Relaxed structures from a DFT study of interstitial Cu at the intrinsic stacking fault on (111) in InP (F-43m)

They can include metastable forms, forms that only their symmetry keeps from distorting, and reference structures, such as a clean host or a free molecule. Many lattices were held, and may come from another functional. Learned potentials proposed many of the starting structures, and made any amorphous part.

A periodic cell with the fault and a point defect at one site (1 Cu, 96 In and 96 P atoms, charge +1), relaxed in r2SCAN:
193
Lattice="12.6145 -7.283 0 0 14.566 0 0 0 27.4822" pbc="T T T"
In 4.204 7.288 -0.003
P 6.305 -3.639 2.57
P 10.513 -3.641 2.567
P 0.001 0.002 2.568
P 4.203 0.003 2.568
P 8.406 0.002 2.569
P 12.611 0.001 2.562
P 2.101 3.646 2.566
P 6.306 3.646 2.566
P 10.508 3.642 2.568
P 4.203 7.291 2.572
P 8.409 7.284 2.563
P 2.101 10.927 2.57
In 8.409 -4.854 3.415
In 2.103 -1.211 3.423
In 6.305 -1.211 3.422
In 10.509 -1.212 3.416
In 0.001 2.43 3.42
In 4.203 2.431 3.418
In 8.406 2.43 3.42
In 12.613 2.429 3.416
In 2.1 6.074 3.418
In 6.306 6.075 3.418
In 10.512 6.071 3.416
In 4.203 9.718 3.428
P 8.407 -4.853 5.992
P 12.613 -4.848 5.998
P 2.102 -1.208 6.001
P 6.305 -1.208 6.001
P 10.507 -1.208 5.992
P 4.204 2.434 5.997
P 8.409 2.435 5.997
P 2.1 6.078 5.994
P 6.307 6.078 5.995
P 10.515 6.074 5.992
P 0 9.713 5.992
P 4.204 9.723 6.007
In 10.509 -6.064 6.841
In 8.409 -2.427 6.843
In 12.611 -2.418 6.84
In 2.1 1.221 6.845
In 6.308 1.221 6.845
In 10.512 1.219 6.841
In 4.203 4.865 6.839
In 8.411 4.865 6.841
In -0.001 12.139 6.843
In 4.204 -2.416 6.86
In 2.102 8.504 6.85
In 6.306 8.504 6.85
P 10.507 -6.061 9.419
P 4.204 -2.409 9.448
P 8.407 -2.432 9.422
P 12.605 -2.411 9.417
P 2.089 1.232 9.431
P 6.32 1.232 9.431
P 10.516 1.223 9.419
P 4.205 4.869 9.417
P 8.418 4.872 9.418
P 2.104 8.507 9.429
P 6.304 8.507 9.429
P 0.001 12.134 9.422
In 4.204 0.034 10.247
In 6.306 -3.635 10.292
In 10.514 -3.637 10.28
In 8.423 -0.005 10.259
In 10.509 3.646 10.28
In 2.095 3.669 10.261
In 6.314 3.669 10.262
In 0.002 7.295 10.283
In 4.204 7.292 10.286
In 8.407 7.295 10.283
In 12.601 7.278 10.259
In 2.102 10.931 10.292
P 8.469 -0.045 12.848
P 2.086 3.68 12.847
P 6.322 3.68 12.847
P 12.554 7.237 12.849
P 10.516 -3.645 12.864
P 4.205 0.009 12.884
P 10.507 3.638 12.864
P 0.007 7.291 12.867
P 4.204 7.271 12.87
P 8.402 7.291 12.867
P 2.113 10.918 12.877
P 6.296 10.917 12.877
In 1.965 1.254 13.618
In 6.444 1.255 13.618
In 8.405 -2.467 13.739
In 12.597 -2.41 13.739
In 10.534 1.221 13.738
In 4.204 4.849 13.739
In 8.426 4.873 13.738
In 2.111 8.488 13.738
In 6.298 8.488 13.739
In 10.489 8.504 13.738
In 0.003 12.099 13.74
In 4.204 12.131 13.751
Cu 4.205 0.88 15.06
P 8.405 -2.461 16.314
P 2.181 1.202 16.292
P 6.229 1.202 16.292
P 10.491 1.196 16.315
P 0.004 4.831 16.317
P 8.405 4.831 16.316
P 4.205 4.855 16.313
P 2.09 8.466 16.317
P 6.319 8.466 16.318
P 10.533 8.479 16.315
P 0.004 12.105 16.315
P 4.204 12.076 16.346
In 8.383 -0.034 17.143
In 0.026 14.533 17.143
In 10.519 -3.66 17.184
In 12.599 -0.024 17.18
In 2.119 3.636 17.181
In 6.291 3.637 17.18
In 10.504 3.623 17.184
In 4.205 7.279 17.184
In 8.426 7.258 17.18
In 2.087 10.877 17.197
In 6.322 10.877 17.196
In 4.205 -0.167 17.428
P 0.012 0 19.722
P 8.396 0 19.722
P 12.608 -0.008 19.749
P 2.098 3.639 19.749
P 6.31 3.639 19.749
P 8.415 7.275 19.75
P 10.51 -3.649 19.751
P 10.513 3.634 19.751
P 4.204 7.276 19.753
P 2.099 10.909 19.764
P 6.309 10.908 19.764
P 4.204 -0.008 19.917
In 12.613 -4.861 20.611
In 10.501 -1.217 20.601
In 8.41 2.421 20.611
In 12.607 2.414 20.62
In 4.204 2.473 20.643
In 2.098 6.069 20.613
In 6.31 6.069 20.613
In 10.521 6.066 20.601
In 4.204 9.698 20.626
In 8.416 9.697 20.621
In 6.348 -1.246 20.656
In 2.06 13.32 20.656
P 12.613 -4.861 23.181
P 6.316 -1.223 23.216
P 10.506 -1.217 23.174
P 4.204 2.432 23.207
P 8.409 2.423 23.181
P 12.61 2.421 23.19
P 2.1 6.067 23.184
P 6.307 6.066 23.184
P 10.517 6.066 23.174
P 4.204 9.704 23.193
P 8.411 9.704 23.19
P 2.092 13.344 23.216
In 12.61 -2.43 24.036
In 10.508 1.207 24.045
In 8.412 4.854 24.036
In 2.099 8.492 24.049
In 6.309 8.492 24.049
In 10.513 8.489 24.045
In 8.42 -2.439 24.061
In 2.098 1.215 24.052
In 6.31 1.214 24.052
In 12.603 4.844 24.061
In 4.203 4.863 24.056
In 4.204 12.13 24.054
P 8.413 -2.431 26.629
P 12.612 -2.429 26.61
P 2.101 1.215 26.622
P 6.306 1.215 26.622
P 10.508 1.211 26.617
P 4.203 4.861 26.626
P 8.409 4.854 26.61
P 12.609 4.851 26.629
P 2.1 8.496 26.62
P 6.307 8.496 26.62
P 10.513 8.494 26.617
P 4.204 12.137 26.624
In 10.516 -3.646 27.476
In 4.204 0.001 27.476
In 8.408 -0.001 27.477
In 12.612 -0.002 27.47
In 2.1 3.644 27.474
In 6.307 3.644 27.473
In 10.505 3.638 27.476
In 8.41 7.281 27.471
In 2.101 10.923 27.478
In 6.306 10.923 27.478
In 0 14.565 27.477

A periodic cell with the fault and a point defect at one site (1 Cu, 96 In and 96 P atoms, charge +1), relaxed in r2SCAN:
193
Lattice="12.6145 -7.283 0 0 14.566 0 0 0 27.4822" pbc="T T T"
P 10.515 -3.649 2.569
P 4.205 -0.004 2.566
P 8.414 -0.006 2.563
P 2.103 3.637 2.566
P 6.305 3.633 2.569
P 10.514 3.638 2.558
P 0 7.274 2.56
P 4.206 7.275 2.56
P 8.406 7.277 2.563
P 2.103 10.917 2.562
P 6.307 10.92 2.558
P 0.001 14.562 2.566
In 6.31 -1.219 3.409
In 10.515 -1.221 3.417
In 0.004 2.422 3.421
In 4.202 2.422 3.421
In 8.414 2.422 3.409
In 2.103 6.066 3.414
In 6.306 6.062 3.417
In 10.51 6.064 3.409
In -0.001 9.702 3.406
In 4.207 9.702 3.406
In 8.407 9.705 3.408
In 2.103 13.344 3.407
P 6.312 -1.222 5.99
P 10.517 -1.227 5.996
P 0.004 2.418 6.008
P 4.201 2.419 6.008
P 8.419 2.423 5.987
P 12.613 2.407 5.984
P 2.102 6.064 5.994
P 6.303 6.055 5.996
P 10.508 6.062 5.99
P 4.207 9.69 5.983
P 8.4 9.706 5.987
P 2.103 13.316 5.992
In 8.414 -2.436 6.845
In 2.103 1.174 6.809
In 6.319 1.209 6.824
In 10.513 1.2 6.846
In 8.407 4.847 6.845
In 12.601 4.829 6.825
In 2.103 8.491 6.848
In 6.307 8.482 6.846
In 10.501 8.492 6.824
In 4.219 12.112 6.825
In 0.008 4.851 6.854
In 4.198 4.852 6.854
P 10.451 -6.03 9.408
P 8.407 -2.43 9.423
P 2.101 1.196 9.439
P 10.521 1.202 9.424
P 6.368 1.252 9.407
P 12.598 4.813 9.405
P 0.012 4.858 9.434
P 4.193 4.857 9.434
P 8.412 4.853 9.423
P 2.102 8.505 9.426
P 6.298 8.485 9.424
P 4.22 12.096 9.405
In 4.341 -0.046 10.18
In 12.477 7.237 10.181
In 10.517 -3.608 10.299
In 8.434 -0.013 10.297
In 2.102 3.642 10.307
In 10.494 3.619 10.297
In 6.302 3.674 10.299
In 0.01 7.288 10.297
In 4.195 7.288 10.297
In 8.385 7.271 10.297
In 2.102 10.927 10.299
In 6.325 10.903 10.296
Cu 2.104 0.35 11.622
P 6.302 -3.619 12.874
P 10.519 -3.612 12.874
P 0.079 0.011 12.853
P 4.125 0.011 12.853
P 8.392 0.013 12.874
P 12.605 0.03 12.876
P 2.102 3.697 12.902
P 6.301 3.67 12.874
P 10.517 3.664 12.874
P 4.216 7.312 12.876
P 8.427 7.296 12.874
P 2.103 10.925 12.874
In 10.536 -6.042 13.705
In 8.404 -2.415 13.745
In 6.283 1.241 13.704
In 10.498 1.237 13.743
In 8.416 4.868 13.745
In 2.103 8.502 13.748
In 6.321 8.521 13.743
In 0.015 12.143 13.746
In 4.19 12.143 13.746
In 12.604 -2.381 13.757
In 4.215 4.901 13.757
In 2.101 1.376 13.997
P 10.521 -6.066 16.289
P 4.206 -2.426 16.321
P 8.413 -2.424 16.319
P 12.612 -2.414 16.331
P 6.3 1.218 16.289
P 10.509 1.222 16.318
P 4.209 4.869 16.33
P 8.408 4.859 16.319
P 2.103 8.504 16.323
P 6.312 8.505 16.318
P 0.001 12.14 16.321
P 2.103 1.227 16.49
In 6.313 -3.637 17.183
In 10.514 -3.641 17.178
In 4.248 -0.018 17.215
In 8.406 0.006 17.169
In 12.613 0.016 17.187
In 6.308 3.642 17.178
In 10.508 3.646 17.183
In 2.104 3.703 17.234
In 4.209 7.299 17.187
In 8.415 7.289 17.169
In 12.574 7.265 17.215
In 2.104 10.929 17.188
P 10.511 -3.639 19.748
P 8.408 0.006 19.742
P 6.311 3.644 19.747
P 8.414 7.289 19.742
P 12.608 -7.28 19.776
P 6.31 -3.635 19.753
P 4.214 0.003 19.776
P 10.512 3.648 19.753
P 2.104 3.66 19.791
P 0 7.292 19.756
P 4.207 7.292 19.756
P 2.104 10.93 19.756
In 8.41 -4.853 20.61
In 12.609 -4.847 20.621
In 2.104 -1.212 20.617
In 6.319 -1.213 20.624
In 10.51 -1.208 20.604
In 4.213 2.436 20.621
In 8.412 2.43 20.61
In 2.104 6.092 20.63
In 6.312 6.075 20.604
In 10.503 6.07 20.624
In -0.001 9.719 20.615
In 4.208 9.719 20.615
P 8.411 -4.854 23.183
P 2.103 -1.21 23.188
P 6.313 -1.213 23.193
P 10.513 -1.212 23.178
P -0.001 2.43 23.191
P 4.209 2.431 23.191
P 8.41 2.429 23.183
P 2.103 6.078 23.197
P 6.309 6.071 23.178
P 10.509 6.071 23.193
P 0.001 9.715 23.186
P 4.207 9.716 23.186
In 10.511 -6.067 24.045
In 4.207 -2.424 24.043
In 8.416 -2.428 24.043
In 2.104 1.218 24.043
In 6.311 1.216 24.045
In 10.513 1.215 24.038
In -0.001 4.859 24.041
In 4.208 4.86 24.042
In 8.407 4.855 24.043
In 2.104 8.506 24.046
In 6.309 8.497 24.038
In 0 12.142 24.043
P 4.206 -2.427 26.616
P 8.415 -2.431 26.617
P 2.104 1.213 26.618
P 6.31 1.212 26.619
P 10.513 1.212 26.612
P 0.001 4.853 26.616
P 4.206 4.854 26.616
P 8.407 4.852 26.617
P 2.103 8.498 26.619
P 6.308 8.495 26.612
P 10.512 8.495 26.619
P 0.001 12.139 26.616
In 6.309 -3.643 27.463
In 10.516 -3.644 27.473
In 0.001 0 27.47
In 4.206 0 27.47
In 8.413 -0.003 27.468
In 2.104 3.641 27.469
In 6.306 3.638 27.473
In 10.513 3.64 27.464
In 0.001 7.281 27.466
In 4.206 7.281 27.466
In 8.408 7.28 27.468
In 2.103 10.925 27.468

A periodic cell with the fault and a point defect at one site (1 Cu, 96 In and 96 P atoms, charge +1), relaxed in r2SCAN:
193
Lattice="12.6145 -7.283 0 0 14.566 0 0 0 27.4822" pbc="T T T"
In 10.497 -3.631 0.002
In 4.204 -0.068 0.044
In 12.6 0.01 0.002
In 2.042 3.676 0.044
In 6.365 3.675 0.042
In 10.527 3.651 0.002
In 4.204 7.284 -0.002
In 8.424 7.293 0.002
In 12.61 7.282 -0.001
In 2.103 10.909 0.002
In 6.308 10.908 0.002
P 10.508 -3.638 2.571
P 0.011 0.007 2.566
P 4.205 -0.003 2.596
P 8.399 0.006 2.565
P 12.61 0.003 2.571
P 2.1 3.643 2.595
P 6.311 3.643 2.595
P 10.517 3.645 2.571
P 4.205 7.27 2.565
P 8.415 7.285 2.571
P 2.104 10.919 2.571
P 6.307 10.919 2.571
In 8.41 -4.855 3.438
In 12.604 -4.853 3.442
In 6.312 -1.224 3.442
In 10.506 -1.21 3.43
In 4.205 2.428 3.443
In 8.422 2.429 3.442
In 2.096 6.078 3.442
In 6.314 6.078 3.442
In 10.518 6.073 3.431
In 0.001 9.711 3.438
In 4.205 9.703 3.431
In 2.099 13.342 3.442
P 12.612 -4.857 6.009
P 6.308 -1.218 6.009
P 10.508 -1.214 6.001
P 4.205 2.426 6.009
P 8.412 2.426 6.009
P 2.101 6.069 6.009
P 6.308 6.069 6.009
P 10.516 6.069 6.002
P 0 9.709 6.007
P 4.205 9.705 6.001
P 8.409 9.709 6.007
P 2.101 13.349 6.009
In 8.411 -2.431 6.868
In 12.611 -2.428 6.863
In 2.101 1.211 6.866
In 6.309 1.211 6.866
In 10.513 1.211 6.868
In 4.204 4.855 6.866
In 8.413 4.855 6.863
In 12.613 4.852 6.868
In 2.102 8.497 6.868
In 6.307 8.496 6.868
In 10.51 8.494 6.868
In 4.204 12.132 6.863
P 8.409 -2.431 9.438
P 12.613 -2.431 9.434
P 2.101 1.21 9.436
P 6.306 1.21 9.436
P 10.511 1.21 9.438
P 4.204 4.852 9.436
P 8.409 4.852 9.434
P 12.613 4.852 9.438
P 2.101 8.494 9.438
P 6.306 8.494 9.438
P 10.511 8.493 9.438
P 4.204 12.134 9.435
In 10.512 -3.645 10.298
In 4.204 -0.004 10.296
In 8.409 -0.003 10.298
In 2.101 3.639 10.296
In 6.307 3.638 10.296
In 10.51 3.638 10.298
In -0.001 7.279 10.298
In 4.204 7.279 10.298
In 8.408 7.279 10.298
In 2.102 10.922 10.298
In 6.306 10.922 10.298
In -0.001 14.563 10.298
P 10.512 -3.644 12.878
P 4.203 -0.003 12.876
P 8.407 -0.003 12.877
P 12.613 -0.005 12.877
P 2.101 3.638 12.876
P 6.305 3.638 12.876
P 10.509 3.639 12.878
P 4.203 7.278 12.877
P 8.408 7.278 12.878
P 2.102 10.922 12.878
P 6.304 10.922 12.877
P -0.001 14.563 12.877
In 8.408 -2.431 13.731
In 2.102 1.211 13.734
In 6.304 1.211 13.734
In 10.51 1.211 13.731
In 0 4.851 13.736
In 4.203 4.851 13.734
In 8.406 4.851 13.736
In 12.613 4.852 13.731
In 2.101 8.494 13.731
In 6.305 8.494 13.731
In 10.51 8.494 13.731
In 4.203 12.137 13.736
P 4.204 -2.425 16.32
P 8.409 -2.429 16.313
P 2.102 1.213 16.318
P 6.306 1.213 16.318
P 10.511 1.213 16.313
P 0.003 4.852 16.32
P 4.204 4.854 16.318
P 8.405 4.852 16.32
P 2.101 8.496 16.313
P 6.306 8.496 16.313
P 10.511 8.496 16.313
P -0.001 12.137 16.313
In 6.307 -3.643 17.162
In 10.511 -3.642 17.162
In 4.204 0.003 17.171
In 8.41 -0.001 17.162
In 2.105 3.639 17.171
In 6.303 3.639 17.172
In 10.512 3.641 17.162
In -0.001 7.283 17.162
In 4.204 7.284 17.162
In 8.409 7.283 17.162
In 12.613 7.282 17.162
In 2.101 10.923 17.162
P 12.612 -7.283 19.742
P 10.508 -3.638 19.74
P 8.411 0 19.742
P 12.612 0.003 19.74
P 10.515 3.645 19.741
P 4.205 7.287 19.742
P 8.412 7.286 19.741
P 2.102 10.922 19.74
P 6.307 10.923 19.74
P 4.205 0.001 19.758
P 2.102 3.643 19.758
P 6.307 3.643 19.758
In 8.409 -4.854 20.594
In 12.606 -4.856 20.587
In 6.313 -1.218 20.587
In 10.513 -1.213 20.594
In 4.204 2.429 20.596
In 8.417 2.427 20.587
In 2.1 6.079 20.588
In 6.309 6.078 20.587
In 10.511 6.07 20.594
In 0 9.712 20.594
In 4.205 9.714 20.594
In 2.097 13.347 20.587
P 8.409 -4.852 23.174
P 12.593 -4.843 23.168
P 6.309 -1.235 23.168
P 10.511 -1.21 23.174
P 4.204 2.43 23.237
P 8.43 2.441 23.168
P 2.083 6.085 23.168
P 6.327 6.084 23.168
P 10.514 6.073 23.174
P 0 9.712 23.174
P 4.205 9.711 23.174
P 2.1 13.33 23.168
In 8.419 -2.431 24.035
In 12.608 -2.422 24.034
In 2.042 1.181 23.99
In 6.365 1.183 23.99
In 10.521 1.213 24.035
In 4.205 4.924 23.991
In 8.417 4.862 24.034
In 12.606 4.85 24.035
In 2.102 8.51 24.035
In 6.309 8.509 24.035
In 10.502 8.496 24.035
In 4.205 12.133 24.034
Cu 4.188 2.42 25.753
P 10.523 -6.055 26.611
P 8.393 -2.422 26.61
P 12.59 -2.412 26.607
P 2.145 1.239 26.598
P 6.259 1.241 26.596
P 10.5 1.227 26.61
P 4.204 4.802 26.597
P 8.433 4.87 26.608
P 2.098 8.482 26.611
P 6.311 8.481 26.611
P 0.016 12.143 26.611
P 4.205 12.111 26.607
In 8.409 0.001 27.479

A periodic cell with the fault and a point defect at one site (1 Cu, 96 In and 96 P atoms, charge +1), relaxed in r2SCAN:
193
Lattice="12.6145 -7.283 0 0 14.566 0 0 0 27.4822" pbc="T T T"
P 12.606 -7.279 2.565
P 6.295 -3.635 2.559
P 10.501 -3.636 2.561
P 4.196 0.004 2.566
P 8.398 0.007 2.559
P 12.605 0.003 2.557
P 2.094 3.646 2.566
P 6.294 3.646 2.568
P 10.5 3.643 2.562
P 4.196 7.292 2.562
P 8.402 7.288 2.557
P 2.092 10.933 2.568
In 12.603 -4.849 3.406
In 2.095 -1.206 3.42
In 6.299 -1.21 3.414
In 10.5 -1.206 3.405
In 4.193 2.429 3.42
In 8.397 2.432 3.416
In 12.603 2.429 3.407
In 2.094 6.076 3.408
In 6.3 6.077 3.408
In 10.501 6.072 3.408
In 4.195 9.718 3.416
In 8.396 9.716 3.405
P 12.58 -4.836 5.991
P 2.093 -1.204 6.007
P 6.299 -1.21 5.993
P 10.491 -1.2 5.982
P 4.192 2.43 6.008
P 8.392 2.432 5.996
P 12.602 2.423 5.986
P 2.095 6.079 5.989
P 6.305 6.081 5.986
P 10.5 6.07 5.989
P 4.192 9.723 5.996
P 8.387 9.721 5.982
In 8.401 -2.423 6.847
In 12.595 -2.401 6.824
In 2.064 1.236 6.809
In 10.496 1.222 6.845
In 12.601 4.848 6.823
In 4.203 4.869 6.823
In 8.398 4.858 6.844
In 2.094 8.506 6.844
In 6.292 8.506 6.845
In 10.479 8.5 6.824
In 4.202 -2.418 6.854
In 6.297 1.21 6.854
P 4.21 -2.418 9.433
P 8.414 -2.432 9.425
P 12.583 -2.392 9.403
P 2.083 1.223 9.44
P 6.3 1.203 9.433
P 10.495 1.212 9.423
P 4.266 4.89 9.406
P 8.406 4.859 9.422
P 2.096 8.496 9.422
P 6.299 8.511 9.423
P 10.464 8.505 9.403
P 0 12.065 9.406
In 2.129 3.784 10.178
In 12.503 7.187 10.178
In 6.314 -3.635 10.296
In 10.511 -3.642 10.298
In 4.202 0 10.307
In 8.406 -0.011 10.296
In 12.602 0.026 10.296
In 6.33 3.621 10.298
In 10.486 3.626 10.296
In 4.204 7.311 10.296
In 8.379 7.279 10.296
In 2.131 10.913 10.298
Cu 1.342 1.652 11.623
P 10.51 -3.641 12.873
P 4.25 -0.027 12.902
P 8.438 -0.005 12.875
P 0.045 0.065 12.851
P 2.069 3.569 12.851
P 6.326 3.622 12.873
P 10.53 3.651 12.873
P 0.014 7.268 12.873
P 4.204 7.262 12.873
P 8.429 7.277 12.873
P 2.128 10.917 12.873
P 6.325 10.901 12.875
In 10.52 -6.058 13.745
In 8.411 -2.43 13.747
In 12.608 -2.442 13.745
In 10.536 1.215 13.742
In 4.214 4.821 13.704
In 8.421 4.855 13.744
In 2.107 8.486 13.744
In 6.317 8.473 13.742
In 0.033 12.146 13.704
In 6.349 1.2 13.756
In 4.237 12.107 13.756
In 2.24 1.134 13.994
P 10.51 -6.069 16.32
P 8.412 -2.43 16.322
P 12.612 -2.427 16.32
P 6.317 1.211 16.33
P 10.517 1.215 16.318
P 4.2 4.848 16.288
P 8.408 4.853 16.318
P 2.103 8.498 16.318
P 6.308 8.491 16.318
P 0.003 12.145 16.288
P 4.211 12.13 16.33
P 2.11 1.209 16.488
In 10.512 -3.642 17.187
In 4.254 -0.029 17.233
In 8.422 -0.004 17.186
In 6.303 3.643 17.177
In 10.516 3.644 17.168
In 2.104 3.688 17.213
In 0.002 7.287 17.182
In 4.204 7.278 17.168
In 8.407 7.278 17.182
In 12.574 7.258 17.213
In 2.099 10.927 17.177
In 6.315 10.915 17.186
P 6.306 3.644 19.746
P 10.514 3.643 19.741
P 4.204 7.279 19.741
P 2.098 10.923 19.747
P 10.511 -3.642 19.755
P 4.216 -0.007 19.79
P 8.413 -0.002 19.755
P 2.104 3.649 19.775
P 0.001 7.283 19.752
P 8.41 7.281 19.752
P 12.608 7.277 19.774
P 6.31 10.921 19.755
In 12.611 -4.854 20.616
In 6.322 -1.223 20.629
In 10.515 -1.214 20.614
In 4.211 2.431 20.62
In 8.411 2.43 20.603
In 12.611 2.428 20.61
In 2.103 6.08 20.623
In 6.305 6.071 20.61
In 10.503 6.062 20.623
In 4.203 9.707 20.603
In 8.41 9.707 20.614
In 2.101 13.344 20.62
P 8.408 -4.856 23.185
P 12.612 -4.855 23.187
P 6.309 -1.216 23.197
P 10.511 -1.213 23.185
P 4.203 2.431 23.19
P 8.406 2.43 23.177
P 12.61 2.429 23.182
P 2.1 6.075 23.192
P 6.303 6.07 23.182
P 10.506 6.067 23.192
P 4.201 9.712 23.177
P 2.098 13.351 23.19
In 8.412 -2.429 24.045
In 12.613 -2.427 24.042
In 2.1 1.215 24.042
In 6.306 1.216 24.041
In 10.507 1.216 24.037
In 4.202 4.859 24.044
In 8.402 4.854 24.042
In 12.61 4.854 24.044
In 2.1 8.504 24.042
In 6.303 8.498 24.037
In 10.509 8.497 24.042
In 4.201 12.137 24.041
P 10.507 -6.067 26.615
P 4.197 -2.425 26.615
P 8.405 -2.426 26.618
P 12.61 -2.426 26.615
P 2.096 1.216 26.617
P 6.3 1.218 26.615
P 10.505 1.217 26.611
P 4.198 4.86 26.618
P 8.399 4.856 26.616
P 12.607 4.857 26.618
P 2.096 8.504 26.616
P 6.301 8.5 26.611
In 12.609 -7.281 27.469
In 6.3 -3.638 27.465
In 10.507 -3.639 27.467
In 4.199 0.003 27.469
In 8.403 0.004 27.465
In 12.608 0.004 27.462
In 2.097 3.644 27.469
In 6.298 3.643 27.472
In 10.503 3.643 27.467
In 4.198 7.289 27.467
In 8.403 7.286 27.463
In 2.096 10.931 27.472

A periodic cell with the fault and a point defect at one site (1 Cu, 96 In and 96 P atoms, charge +1), relaxed in r2SCAN:
193
Lattice="12.6145 -7.283 0 0 14.566 0 0 0 27.4822" pbc="T T T"
Cu 2.68 1.545 1.476
P 4.174 0.023 2.548
P 2.109 3.6 2.548
P 6.3 -3.63 2.559
P 10.505 -3.634 2.563
P 0.006 0.002 2.564
P 8.42 0.015 2.554
P 10.531 3.643 2.562
P 6.348 3.663 2.563
P 0.008 7.268 2.559
P 4.225 7.282 2.554
P 8.422 7.296 2.562
P 2.106 10.913 2.563
In 12.584 -4.855 3.448
In 8.405 -4.846 3.432
In 6.339 -1.207 3.423
In 10.514 -1.212 3.433
In 8.439 2.435 3.437
In 2.126 6.09 3.423
In 6.329 6.088 3.437
In 10.511 6.067 3.434
In 0.007 9.699 3.432
In 4.208 9.709 3.432
In 2.088 13.323 3.448
In 4.302 2.482 3.522
P 8.408 -4.851 6.001
P 12.611 -4.854 6.01
P 6.298 -1.207 5.991
P 10.51 -1.211 6
P 8.416 2.431 6.005
P 2.104 6.057 5.991
P 6.314 6.072 6.005
P 10.515 6.071 6.003
P 0.003 9.706 6.001
P 4.207 9.707 6
P 2.102 13.347 6.01
P 4.206 2.427 6.056
In 8.407 -2.424 6.858
In 12.61 -2.425 6.865
In 2.087 1.204 6.873
In 6.327 1.211 6.879
In 10.516 1.214 6.869
In 12.611 4.849 6.867
In 4.212 4.873 6.879
In 8.415 4.858 6.869
In 2.105 8.491 6.858
In 6.31 8.499 6.868
In 10.505 8.497 6.867
In 4.205 12.132 6.865
P 10.514 -6.067 9.435
P 4.209 -2.427 9.433
P 8.409 -2.423 9.428
P 2.103 1.215 9.439
P 6.313 1.215 9.443
P 10.516 1.216 9.437
P 0.002 4.859 9.433
P 4.208 4.86 9.443
P 8.414 4.858 9.437
P 2.106 8.495 9.428
P 6.31 8.5 9.436
P 0.002 12.139 9.435
In 6.312 -3.639 10.299
In 10.513 -3.637 10.293
In 0 0.001 10.299
In 4.207 0 10.298
In 8.416 0.001 10.303
In 2.103 3.645 10.299
In 6.312 3.645 10.3
In 10.515 3.643 10.3
In 0.004 7.286 10.299
In 4.208 7.289 10.303
In 8.412 7.286 10.3
In 2.106 10.924 10.293
P 6.312 -3.636 12.875
P 10.516 -3.637 12.871
P 0.004 0.004 12.875
P 4.208 0.004 12.875
P 8.415 0.003 12.879
P 2.106 3.645 12.875
P 6.311 3.645 12.876
P 10.517 3.646 12.877
P 0.006 7.287 12.875
P 4.209 7.288 12.879
P 8.414 7.287 12.877
P 2.107 10.928 12.871
In 10.517 -6.064 13.733
In 4.209 -2.424 13.733
In 8.415 -2.425 13.736
In 2.106 1.217 13.734
In 6.311 1.217 13.734
In 10.517 1.218 13.734
In 0.004 4.859 13.734
In 4.208 4.859 13.734
In 8.414 4.859 13.735
In 2.106 8.503 13.736
In 6.312 8.502 13.734
In 0.006 12.142 13.733
P 10.52 -6.063 16.314
P 4.212 -2.422 16.314
P 8.419 -2.424 16.316
P 2.109 1.219 16.314
P 6.313 1.219 16.314
P 10.519 1.22 16.313
P 0.007 4.861 16.314
P 4.211 4.86 16.314
P 8.415 4.86 16.315
P 2.109 8.506 16.316
P 6.314 8.503 16.313
P 0.008 12.145 16.313
In 6.315 -3.636 17.164
In 10.522 -3.637 17.169
In 0.007 0.006 17.167
In 4.211 0.006 17.167
In 8.416 0.006 17.162
In 2.109 3.647 17.167
In 6.313 3.646 17.165
In 10.52 3.648 17.163
In 0.007 7.289 17.164
In 4.211 7.289 17.162
In 8.418 7.289 17.163
In 2.11 10.934 17.169
P 6.318 -3.636 19.741
P 10.527 -3.636 19.748
P 0.009 0.006 19.745
P 4.214 0.006 19.745
P 8.418 0.007 19.739
P 2.111 3.647 19.746
P 6.316 3.648 19.743
P 10.523 3.649 19.739
P 0.009 7.291 19.741
P 4.214 7.288 19.739
P 8.421 7.291 19.739
P 2.113 10.936 19.748
In 8.421 -4.849 20.591
In 2.111 -1.202 20.601
In 6.318 -1.208 20.589
In 10.521 -1.205 20.588
In 0.014 2.431 20.601
In 4.214 2.434 20.593
In 8.422 2.435 20.587
In 2.112 6.078 20.59
In 6.319 6.078 20.587
In 10.52 6.075 20.593
In 0.011 9.719 20.591
In 4.216 9.715 20.588
P 8.425 -4.847 23.17
P 2.114 -1.202 23.19
P 6.322 -1.21 23.17
P 10.52 -1.202 23.167
P 0.016 2.431 23.19
P 4.231 2.442 23.18
P 8.43 2.438 23.166
P 2.113 6.079 23.17
P 6.327 6.081 23.166
P 10.522 6.075 23.173
P 0.015 9.72 23.17
P 4.219 9.711 23.166
In 10.52 -6.067 24.027
In 4.221 -2.43 24.008
In 8.425 -2.423 24.024
In 2.133 1.231 24.014
In 6.337 1.218 24.009
In 10.529 1.223 24.022
In 0.007 4.869 24.008
In 4.224 4.878 24.009
In 8.421 4.862 24.028
In 2.114 8.507 24.024
In 6.324 8.506 24.022
In 0.006 12.143 24.027
P 10.511 -6.067 26.605
P 8.418 -2.423 26.603
P 12.577 -2.402 26.59
P 6.35 1.226 26.591
P 10.526 1.225 26.601
P 4.238 4.884 26.591
P 8.413 4.856 26.608
P 2.112 8.499 26.603
P 6.326 8.501 26.601
P 0.002 12.134 26.605
P 4.209 12.091 26.59
P 2.114 1.219 26.659
In 4.305 -0.068 27.389
In 2.094 3.761 27.388
In 6.33 -3.647 27.466
In 10.503 -3.65 27.474
In 8.441 0 27.461
In 6.315 3.644 27.47
In 10.513 3.645 27.47
In 0.007 7.303 27.467
In 4.222 7.308 27.461
In 8.414 7.279 27.47
In 12.589 7.267 27.465
In 2.092 10.918 27.474
